Relaxed structures: R-3m GeSb2Te4(0001) on I41/amd TiO2(101)

5 cells of GeSb2Te4(0001) on 4 of TiO2(101), with [10-10] along [010]; the film is strained by +2.6% and −3.8% in the plane and +0.9% along its normal. The learned potential PET-MAD placed the film on the substrate, for up to three pairs of terminations. DFT then relaxed up to 6 Å on each side of the interface, with the rest of the substrate held and the rest of the film rigid, and the same atoms of each slab alone.

The strained slab of R-3m GeSb2Te4(0001) alone (10 Ge, 20 Sb and 40 Te atoms), relaxed in r2SCAN+rVV10:
70
Lattice="7.5706 0 0 -3.7853 10.2416 0 0 0 38.4" pbc="T T F"
Te 0.32 1.38 6.855
Te 4.105 3.429 6.855
Te 0.32 5.477 6.855
Te 4.105 7.525 6.855
Te 0.32 9.573 6.855
Sb 5.393 1.379 8.559
Sb 1.608 3.427 8.559
Sb 5.393 5.476 8.559
Sb 1.608 7.524 8.559
Sb -2.178 9.572 8.559
Te 2.951 1.376 10.582
Te -0.834 3.425 10.582
Te 2.951 5.473 10.582
Te -0.834 7.521 10.582
Te 2.951 9.57 10.582
Ge 0.493 1.375 12.265
Ge 4.278 3.423 12.265
Ge 0.493 5.471 12.265
Ge 4.278 7.52 12.265
Ge 0.493 9.568 12.265
Te 5.554 1.373 13.965
Te 1.769 3.421 13.965
Te -2.017 5.47 13.965
Te 1.768 7.518 13.965
Te -2.017 9.566 13.965
Sb 3.057 1.374 15.991
Sb -0.728 3.422 15.991
Sb 3.057 5.47 15.991
Sb -0.728 7.519 15.991
Sb 3.057 9.567 15.991
Te 0.558 1.372 17.7
Te 4.343 3.42 17.7
Te 0.558 5.469 17.7
Te 4.343 7.517 17.7
Te 0.558 9.565 17.7
Te 5.468 1.374 20.702
Te 1.683 3.423 20.702
Te 5.468 5.471 20.702
Te 1.683 7.519 20.702
Te -2.103 9.568 20.702
Sb 2.973 1.378 22.41
Sb -0.812 3.426 22.41
Sb 2.973 5.474 22.41
Sb -0.812 7.523 22.41
Sb 2.973 9.571 22.41
Te 0.471 1.374 24.434
Te 4.257 3.422 24.434
Te 0.471 5.47 24.434
Te 4.257 7.519 24.434
Te 0.471 9.567 24.434
Ge 5.54 1.375 26.134
Ge 1.755 3.423 26.134
Ge 5.54 5.471 26.134
Ge 1.755 7.52 26.134
Ge -2.03 9.568 26.134
Te 3.091 1.375 27.798
Te -0.694 3.424 27.798
Te 3.091 5.472 27.798
Te -0.694 7.52 27.798
Te 3.091 9.569 27.798
Sb 0.643 1.378 29.826
Sb 4.428 3.426 29.826
Sb 0.643 5.475 29.826
Sb 4.428 7.523 29.826
Sb 0.643 9.571 29.826
Te 5.729 1.374 31.532
Te 1.944 3.422 31.532
Te -1.841 5.471 31.532
Te 1.944 7.519 31.532
Te -1.841 9.567 31.532
